Relaxed surfaces of LaLi3N2 (I-42d)

Miller indices refer to the conventional cell with roughly a = 5.3 Å, c = 10.7 Å. A slab's termination, or an adsorbate's site, needn't be the most stable one. Unless it was free, the lattice is the bulk crystal's, which may come from another functional.

A (110) slab (6 La, 18 Li and 12 N atoms), relaxed in r2SCAN with the first 12 atoms held:
36
Lattice="6.691 0 0 -2.2975 6.2842 0 0 0 25.3729" pbc="T T F"
Li 3.345 0 11.728
Li 1.458 1.319 11.728
N 3.278 2.296 11.654
La -1.149 3.142 11.728
Li 2.935 4.965 11.728
N -1.131 5.559 11.802
Li 0 0 13.645
Li 4.804 1.319 13.645
La 2.197 3.142 13.645
Li -0.41 4.965 13.645
N 2.214 5.559 13.571
N -0.068 2.296 13.719
Li 4.152 3.779 7.505
La 1.181 6.058 7.646
N 3.481 2.017 8.096
N -0.858 4.944 8.155
Li 1.613 2.345 8.255
Li -0.913 2.948 8.592
La -2.195 6.223 9.691
Li 0.392 4.535 9.828
N 2.095 5.579 9.839
Li 3.848 1.36 9.922
N 0.378 2.358 9.905
Li 2.324 3.183 10.151
Li -1.022 3.183 15.222
Li 0.502 1.36 15.451
N 3.724 2.358 15.468
Li 3.738 4.535 15.545
N -1.251 5.579 15.534
La 1.15 6.223 15.682
Li 2.433 2.948 16.781
Li 4.958 2.345 17.118
N 2.487 4.944 17.218
N 0.135 2.017 17.277
La -2.164 6.058 17.727
Li 0.806 3.779 17.868

A (211) slab (10 La, 30 Li and 20 N atoms), relaxed in r2SCAN with the first 21 atoms held:
60
Lattice="6.691 0 0 0.1007 10.1761 0 0 0 27.1362" pbc="T T F"
N 3.379 5.855 11.759
La 4.494 1.466 11.963
Li 1.559 6.787 12.058
N 2.23 2.278 12.213
Li 0.41 3.155 12.65
Li 3.446 8.01 12.555
N 1.267 8.709 12.76
Li 2.297 4.377 13.147
Li 5.333 9.232 13.052
N 0.118 5.02 13.489
Li 4.185 5.599 13.644
La 1.149 0.744 13.739
N 5.575 1.5 14.126
La 0.101 7.287 14.331
Li 3.756 2.432 14.426
N 4.527 8.099 14.581
Li 5.643 3.655 14.923
Li 2.708 8.976 15.018
N 3.463 4.354 15.127
Li 0.839 4.877 15.42
Li 4.494 0.022 15.515
Li 1.879 1.781 8.187
Li 5.558 6.894 8.523
N 3.773 7.556 8.61
La 3.936 9.709 8.839
Li 1.097 8.545 8.997
Li 4.2 3.09 9.096
N 2.318 3.449 9.09
Li 0.396 3.474 9.162
N 1.599 0.165 9.318
La 2.333 5.859 9.305
Li 6.552 0.958 9.842
N 0.191 6.826 9.929
N 5.7 2.823 10.3
Li 1.827 1.924 10.398
Li 4.392 7.524 10.531
Li 2.778 3.809 11.07
Li 6.602 8.516 11.127
N 4.562 9.376 11.137
Li 2.224 9.625 11.195
La 5.71 5.126 11.313
N 2.431 0.723 15.743
Li 6.151 1.566 16.047
La 3.423 6.64 16.315
N 1.028 6.93 16.416
La 2.342 2.908 16.83
N 6.657 3.468 16.833
Li 5.945 8.208 16.893
Li 4.855 4.193 16.952
Li 1.274 9.927 17.248
Li 3.496 0.172 17.405
Li 6.602 5.71 17.517
N 5.56 0.09 17.57
N 4.973 6.664 18.146
Li 1.375 7.706 18.208
N 2.704 8.978 18.406
N 3.979 3.321 18.51
La 5.838 2.209 18.721
Li 4.255 5.125 19.089
La 4.562 8.625 19.317

A (111) slab (12 La, 36 Li and 24 N atoms), relaxed in r2SCAN with the first 28 atoms held:
72
Lattice="7.6677 0 0 -3.8339 11.6182 0 0 0 26.6423" pbc="T T F"
Li 3.834 6.085 11.439
Li 1.917 0.691 11.584
La 5.751 0.691 11.584
Li 0 6.914 11.729
N 1.843 7.818 11.966
N -1.843 7.769 12.106
Li 1.917 2.864 12.344
Li 0 9.088 12.489
La 3.834 9.088 12.489
Li 5.751 3.693 12.634
N 3.908 4.597 12.871
N -0.074 4.548 13.011
Li 0 11.262 13.249
Li -1.917 5.867 13.394
La 1.917 5.867 13.394
Li 0 0.473 13.538
N 1.843 1.377 13.776
N 5.825 1.328 13.916
Li -1.917 8.041 14.153
Li 0 2.646 14.298
La 3.834 2.646 14.298
Li 1.917 8.87 14.443
N 0.074 9.774 14.681
N 3.76 9.725 14.821
Li 0 4.82 15.058
La -1.917 11.044 15.203
Li 1.917 11.044 15.203
Li 3.834 5.649 15.348
Li 0.779 7.323 8.199
Li 3.273 7.754 8.341
La 0.057 10.452 8.616
N 1.694 8.915 8.768
N -1.922 9.397 8.864
Li 4.729 4.319 9.119
Li 2.148 5.053 9.098
Li 3.839 10.051 9.337
N 3.792 6.044 9.439
N 0.319 5.964 9.516
La -1.807 7.221 9.676
Li 0.798 0.989 9.803
Li 3.572 1.936 9.893
Li 1.958 7.104 10.149
N 1.844 2.54 10.434
N 5.339 2.792 10.376
La -0.105 3.908 10.54
Li 1.433 9.282 10.685
Li -1.753 10.082 10.771
Li 3.715 3.765 11.095
N 0.075 10.865 11.134
N -3.643 11.132 11.154
N -1.985 6.518 15.726
N 1.879 6.436 15.816
Li 6.149 1.651 15.879
Li 1.565 2.245 15.967
Li 4.013 8.067 16.005
La -0.009 7.928 16.308
N -0.164 3.188 16.475
N 3.801 3.72 16.521
Li 2.002 4.624 16.666
Li 3.369 10.169 16.776
Li 0.357 11.032 16.964
La 5.691 4.726 17.211
N 1.992 0.789 17.318
N 6.038 0.087 17.396
Li 3.486 2.063 17.538
Li 2.685 7.044 17.535
N 3.382 8.703 18.09
La 0.027 1.576 18.18
N -0.289 9.436 18.201
Li -2.35 8.666 18.439
Li -1.368 10.99 18.5
La 1.833 9.928 19.097

A (101) slab (6 La, 18 Li and 12 N atoms), relaxed in r2SCAN with the first 15 atoms held:
36
Lattice="5.4219 0 0 -2.711 6.1172 0 0 0 30.0266" pbc="T T F"
Li 0 2.513 12.486
Li 2.711 2.907 12.68
N 4.171 0.683 13.093
Li 0 4.577 13.506
Li 2.711 4.971 13.701
N 1.355 3.188 14.214
Li 0 0.918 14.721
La 2.711 1.312 14.916
N -1.46 5.599 15.524
La 0 3.769 16.131
Li 2.711 4.163 16.326
N 4.066 1.893 16.833
Li 0 0.11 17.346
Li 2.711 0.504 17.541
N 1.46 4.398 17.954
Li 3.132 4.735 7.636
Li 4.044 1.252 7.991
Li 0.345 4.369 8.217
N -1.115 3.159 8.491
N 1.73 5.596 8.877
Li 0.209 1.844 9.604
La 2.837 3.745 10.118
La 2.962 0.025 11.031
N 1.54 1.82 11.097
Li 0.424 0.315 12.011
N -1.383 4.559 12.099
Li 2.641 2.784 18.227
Li -0.18 1.938 18.664
N 1.422 0.63 19.282
Li 2.772 5.205 19.328
La 0.123 4.632 19.892
Li 3.008 1.389 20.041
N -1.1 2.603 20.472
N 1.975 5.269 21.132
La 0.305 1.056 21.44
Li 3.017 3.686 21.478
